Relaxed surfaces of Ti3C (Immm)

Miller indices refer to the conventional cell with roughly a = 3.1 Å, b = 4.2 Å, c = 9.0 Å. A slab's termination, or an adsorbate's site, needn't be the most stable one. Unless it was free, the lattice is the bulk crystal's, which may come from another functional.

A (010) slab (5 C and 15 Ti atoms), relaxed in RPBE:
20
Lattice="3.106 0 0 0 9.1666 0 0 0 23.1323" pbc="T T F"
C 1.553 4.583 7.219
Ti 0 0 7.479
Ti 0 3.192 7.479
Ti 0 5.974 7.479
Ti 1.553 1.441 9.386
Ti 1.553 4.583 9.438
Ti 1.553 7.726 9.386
C 0 0 9.5
Ti 0 0 11.566
Ti 0 3.139 11.566
C 1.553 4.583 11.566
Ti 0 6.027 11.566
C 0 0 13.632
Ti 1.553 1.441 13.747
Ti 1.553 4.583 13.695
Ti 1.553 7.726 13.747
Ti 0 0 15.653
Ti 0 3.192 15.654
Ti 0 5.974 15.654
C 1.553 4.583 15.913

A (010) slab with H added as an adsorbate (10 C, 1 H and 30 Ti atoms), relaxed in RPBE with the first 24 atoms held:
41
Lattice="6.212 0 0 0 9.1666 0 0 0 23.1323" pbc="T T F"
C 1.553 4.583 5.969
C 4.659 4.583 5.969
Ti 0 0 6.229
Ti 3.106 0 6.229
Ti 0 3.192 6.229
Ti 3.106 3.192 6.229
Ti 0 5.974 6.229
Ti 3.106 5.974 6.229
Ti 1.553 1.441 8.136
Ti 4.659 1.441 8.136
Ti 1.553 7.726 8.136
Ti 4.659 7.726 8.136
Ti 1.553 4.583 8.188
Ti 4.659 4.583 8.188
C 0 0 8.25
C 3.106 0 8.25
Ti 0 0 10.316
Ti 3.106 0 10.316
Ti 0 3.139 10.316
Ti 3.106 3.139 10.316
C 1.553 4.583 10.316
C 4.659 4.583 10.316
Ti 0 6.027 10.316
Ti 3.106 6.027 10.316
Ti 1.554 4.595 12.443
Ti 4.66 4.584 12.442
C 0.003 9.165 12.382
C 3.101 9.164 12.382
Ti 4.658 1.437 12.479
Ti 1.552 1.45 12.47
Ti 1.552 7.718 12.497
Ti 4.658 7.724 12.506
Ti 3.115 3.186 14.383
Ti 6.205 3.186 14.383
Ti 0.007 5.968 14.411
Ti 3.101 5.969 14.411
Ti 3.118 9.154 14.406
Ti 6.197 9.154 14.406
H 1.549 1.492 14.488
C 4.66 4.579 14.649
C 1.554 4.569 14.669

A (010) slab with H added as an adsorbate (10 C, 1 H and 30 Ti atoms), relaxed in RPBE with the first 24 atoms held:
41
Lattice="6.212 0 0 0 9.1666 0 0 0 23.1323" pbc="T T F"
C 1.553 4.583 5.969
C 4.659 4.583 5.969
Ti 0 0 6.229
Ti 3.106 0 6.229
Ti 0 3.192 6.229
Ti 3.106 3.192 6.229
Ti 0 5.974 6.229
Ti 3.106 5.974 6.229
Ti 1.553 1.441 8.136
Ti 4.659 1.441 8.136
Ti 1.553 7.726 8.136
Ti 4.659 7.726 8.136
Ti 1.553 4.583 8.188
Ti 4.659 4.583 8.188
C 0 0 8.25
C 3.106 0 8.25
Ti 0 0 10.316
Ti 3.106 0 10.316
Ti 0 3.139 10.316
Ti 3.106 3.139 10.316
C 1.553 4.583 10.316
C 4.659 4.583 10.316
Ti 0 6.027 10.316
Ti 3.106 6.027 10.316
C 0.014 0 12.409
C 3.092 0 12.409
Ti 4.659 1.436 12.434
Ti 1.553 4.583 12.434
Ti 4.659 4.583 12.432
Ti 4.659 7.731 12.434
Ti 1.553 1.44 12.483
Ti 1.553 7.727 12.483
Ti 0.004 3.194 14.383
Ti 3.102 3.194 14.383
Ti 0.004 5.972 14.383
Ti 3.102 5.972 14.383
Ti 3.221 0 14.46
Ti 6.097 0 14.46
C 4.659 4.583 14.643
C 1.553 4.583 14.655
H 4.659 0 15.755

A (010) slab with OH added as an adsorbate (10 C, 1 H, 1 O and 30 Ti atoms), relaxed in RPBE with the first 24 atoms held:
42
Lattice="6.212 0 0 0 9.1666 0 0 0 23.1323" pbc="T T F"
C 1.553 4.583 5.969
C 4.659 4.583 5.969
Ti 0 0 6.229
Ti 3.106 0 6.229
Ti 0 3.192 6.229
Ti 3.106 3.192 6.229
Ti 0 5.974 6.229
Ti 3.106 5.974 6.229
Ti 1.553 1.441 8.136
Ti 4.659 1.441 8.136
Ti 1.553 7.726 8.136
Ti 4.659 7.726 8.136
Ti 1.553 4.583 8.188
Ti 4.659 4.583 8.188
C 0 0 8.25
C 3.106 0 8.25
Ti 0 0 10.316
Ti 3.106 0 10.316
Ti 0 3.139 10.316
Ti 3.106 3.139 10.316
C 1.553 4.583 10.316
C 4.659 4.583 10.316
Ti 0 6.027 10.316
Ti 3.106 6.027 10.316
Ti 1.553 1.427 12.436
Ti 1.553 4.58 12.431
Ti 4.659 4.582 12.428
Ti 1.553 7.737 12.437
C 3.117 9.166 12.411
C 6.201 9.166 12.411
Ti 4.659 1.431 12.47
Ti 4.659 7.734 12.471
Ti 3.117 3.196 14.364
Ti 6.201 3.196 14.364
Ti 3.114 5.965 14.353
Ti 6.204 5.965 14.353
Ti 0.109 0.01 14.497
Ti 2.997 0.01 14.497
C 1.553 4.579 14.637
C 4.659 4.579 14.651
O 1.553 0.086 15.991
H 1.553 8.647 16.752

A (010) slab with OH added as an adsorbate (10 C, 1 H, 1 O and 30 Ti atoms), relaxed in RPBE with the first 24 atoms held:
42
Lattice="6.212 0 0 0 9.1666 0 0 0 23.1323" pbc="T T F"
C 1.553 4.583 5.969
C 4.659 4.583 5.969
Ti 0 0 6.229
Ti 3.106 0 6.229
Ti 0 3.192 6.229
Ti 3.106 3.192 6.229
Ti 0 5.974 6.229
Ti 3.106 5.974 6.229
Ti 1.553 1.441 8.136
Ti 4.659 1.441 8.136
Ti 1.553 7.726 8.136
Ti 4.659 7.726 8.136
Ti 1.553 4.583 8.188
Ti 4.659 4.583 8.188
C 0 0 8.25
C 3.106 0 8.25
Ti 0 0 10.316
Ti 3.106 0 10.316
Ti 0 3.139 10.316
Ti 3.106 3.139 10.316
C 1.553 4.583 10.316
C 4.659 4.583 10.316
Ti 0 6.027 10.316
Ti 3.106 6.027 10.316
C 0 0 12.411
C 3.106 0 12.393
Ti 1.551 4.583 12.435
Ti 4.661 4.583 12.435
Ti 1.542 1.432 12.476
Ti 4.67 1.432 12.476
Ti 1.542 7.734 12.476
Ti 4.67 7.734 12.476
Ti 3.106 0 14.408
Ti 0 3.195 14.393
Ti 3.106 3.198 14.37
Ti 0 5.972 14.393
Ti 3.106 5.969 14.37
Ti 0 0 14.562
C 1.553 4.583 14.655
C 4.659 4.583 14.655
O 0 0 16.418
H 0 0 17.38

A (010) slab with N added as an adsorbate (10 C, 1 N and 30 Ti atoms), relaxed in RPBE with the first 24 atoms held:
41
Lattice="6.212 0 0 0 9.1666 0 0 0 23.1323" pbc="T T F"
C 1.553 4.583 5.969
C 4.659 4.583 5.969
Ti 0 0 6.229
Ti 3.106 0 6.229
Ti 0 3.192 6.229
Ti 3.106 3.192 6.229
Ti 0 5.974 6.229
Ti 3.106 5.974 6.229
Ti 1.553 1.441 8.136
Ti 4.659 1.441 8.136
Ti 1.553 7.726 8.136
Ti 4.659 7.726 8.136
Ti 1.553 4.583 8.188
Ti 4.659 4.583 8.188
C 0 0 8.25
C 3.106 0 8.25
Ti 0 0 10.316
Ti 3.106 0 10.316
Ti 0 3.139 10.316
Ti 3.106 3.139 10.316
C 1.553 4.583 10.316
C 4.659 4.583 10.316
Ti 0 6.027 10.316
Ti 3.106 6.027 10.316
Ti 1.553 4.61 12.443
Ti 4.659 4.556 12.438
Ti 1.553 7.737 12.418
Ti 4.659 7.706 12.447
C 3.111 9.16 12.395
C 6.207 9.16 12.395
Ti 1.553 1.437 12.504
Ti 4.659 1.44 12.496
Ti 0.018 3.227 14.415
Ti 3.088 3.227 14.415
Ti 3.209 6.049 14.435
Ti 6.109 6.049 14.435
Ti 3.194 9.091 14.435
Ti 6.124 9.091 14.435
C 1.553 4.65 14.632
N 4.659 7.639 14.649
C 4.659 4.571 14.673

A (010) slab with Cl added as an adsorbate (10 C, 1 Cl and 30 Ti atoms), relaxed in RPBE with the first 24 atoms held:
41
Lattice="6.212 0 0 0 9.1666 0 0 0 23.1323" pbc="T T F"
C 1.553 4.583 5.969
C 4.659 4.583 5.969
Ti 0 0 6.229
Ti 3.106 0 6.229
Ti 0 3.192 6.229
Ti 3.106 3.192 6.229
Ti 0 5.974 6.229
Ti 3.106 5.974 6.229
Ti 1.553 1.441 8.136
Ti 4.659 1.441 8.136
Ti 1.553 7.726 8.136
Ti 4.659 7.726 8.136
Ti 1.553 4.583 8.188
Ti 4.659 4.583 8.188
C 0 0 8.25
C 3.106 0 8.25
Ti 0 0 10.316
Ti 3.106 0 10.316
Ti 0 3.139 10.316
Ti 3.106 3.139 10.316
C 1.553 4.583 10.316
C 4.659 4.583 10.316
Ti 0 6.027 10.316
Ti 3.106 6.027 10.316
C 3.112 0.014 12.39
C 6.206 0.014 12.39
Ti 1.553 1.461 12.369
Ti 1.553 4.549 12.448
Ti 4.659 4.565 12.446
Ti 4.659 1.457 12.497
Ti 1.553 7.747 12.477
Ti 4.659 7.734 12.472
Ti 0.019 0.028 14.418
Ti 3.087 0.028 14.418
Ti 0.001 5.985 14.375
Ti 3.105 5.985 14.375
Ti 0.019 3.195 14.501
Ti 3.087 3.195 14.501
C 4.659 4.574 14.649
C 1.553 4.616 14.665
Cl 1.553 1.423 16.066

A (010) slab with Cl added as an adsorbate (10 C, 1 Cl and 30 Ti atoms), relaxed in RPBE with the first 24 atoms held:
41
Lattice="6.212 0 0 0 9.1666 0 0 0 23.1323" pbc="T T F"
C 1.553 4.583 5.969
C 4.659 4.583 5.969
Ti 0 0 6.229
Ti 3.106 0 6.229
Ti 0 3.192 6.229
Ti 3.106 3.192 6.229
Ti 0 5.974 6.229
Ti 3.106 5.974 6.229
Ti 1.553 1.441 8.136
Ti 4.659 1.441 8.136
Ti 1.553 7.726 8.136
Ti 4.659 7.726 8.136
Ti 1.553 4.583 8.188
Ti 4.659 4.583 8.188
C 0 0 8.25
C 3.106 0 8.25
Ti 0 0 10.316
Ti 3.106 0 10.316
Ti 0 3.139 10.316
Ti 3.106 3.139 10.316
C 1.553 4.583 10.316
C 4.659 4.583 10.316
Ti 0 6.027 10.316
Ti 3.106 6.027 10.316
C 0.011 0 12.408
C 3.095 0 12.408
Ti 4.659 1.429 12.442
Ti 1.553 4.583 12.43
Ti 4.659 4.583 12.433
Ti 4.659 7.737 12.442
Ti 1.553 1.436 12.475
Ti 1.553 7.731 12.475
Ti 0.007 3.198 14.372
Ti 3.099 3.198 14.372
Ti 0.007 5.969 14.372
Ti 3.099 5.969 14.372
Ti 3.183 0 14.473
Ti 6.135 0 14.473
C 4.659 4.583 14.641
C 1.553 4.583 14.653
Cl 4.659 0 16.498

A (010) slab with Cl added as an adsorbate (10 C, 1 Cl and 30 Ti atoms), relaxed in RPBE with the first 24 atoms held:
41
Lattice="6.212 0 0 0 9.1666 0 0 0 23.1323" pbc="T T F"
C 1.553 4.583 5.969
C 4.659 4.583 5.969
Ti 0 0 6.229
Ti 3.106 0 6.229
Ti 0 3.192 6.229
Ti 3.106 3.192 6.229
Ti 0 5.974 6.229
Ti 3.106 5.974 6.229
Ti 1.553 1.441 8.136
Ti 4.659 1.441 8.136
Ti 1.553 7.726 8.136
Ti 4.659 7.726 8.136
Ti 1.553 4.583 8.188
Ti 4.659 4.583 8.188
C 0 0 8.25
C 3.106 0 8.25
Ti 0 0 10.316
Ti 3.106 0 10.316
Ti 0 3.139 10.316
Ti 3.106 3.139 10.316
C 1.553 4.583 10.316
C 4.659 4.583 10.316
Ti 0 6.027 10.316
Ti 3.106 6.027 10.316
C 0 0 12.4
C 3.106 0 12.394
Ti 1.551 4.583 12.436
Ti 4.661 4.583 12.436
Ti 1.545 1.435 12.477
Ti 4.667 1.435 12.477
Ti 1.545 7.732 12.477
Ti 4.667 7.732 12.477
Ti 3.106 0 14.416
Ti 0 3.193 14.409
Ti 3.106 3.2 14.381
Ti 0 5.974 14.409
Ti 3.106 5.966 14.381
Ti 0 0 14.507
C 1.551 4.583 14.653
C 4.661 4.583 14.653
Cl 0 0 16.82

A (010) slab with O added as an adsorbate (10 C, 1 O and 30 Ti atoms), relaxed in RPBE with the first 24 atoms held:
41
Lattice="6.212 0 0 0 9.1666 0 0 0 23.1323" pbc="T T F"
C 1.553 4.583 5.969
C 4.659 4.583 5.969
Ti 0 0 6.229
Ti 3.106 0 6.229
Ti 0 3.192 6.229
Ti 3.106 3.192 6.229
Ti 0 5.974 6.229
Ti 3.106 5.974 6.229
Ti 1.553 1.441 8.136
Ti 4.659 1.441 8.136
Ti 1.553 7.726 8.136
Ti 4.659 7.726 8.136
Ti 1.553 4.583 8.188
Ti 4.659 4.583 8.188
C 0 0 8.25
C 3.106 0 8.25
Ti 0 0 10.316
Ti 3.106 0 10.316
Ti 0 3.139 10.316
Ti 3.106 3.139 10.316
C 1.553 4.583 10.316
C 4.659 4.583 10.316
Ti 0 6.027 10.316
Ti 3.106 6.027 10.316
Ti 1.553 4.593 12.44
Ti 4.659 4.566 12.437
Ti 1.553 7.728 12.445
C 3.111 9.162 12.385
C 6.207 9.162 12.385
Ti 1.553 1.44 12.507
Ti 4.659 1.452 12.495
Ti 4.659 7.717 12.454
Ti 0.016 3.212 14.412
Ti 3.09 3.212 14.412
Ti 3.175 6.018 14.42
Ti 6.143 6.018 14.42
Ti 3.147 9.116 14.41
Ti 6.171 9.116 14.41
C 1.553 4.642 14.645
C 4.659 4.57 14.67
O 4.659 7.665 14.702
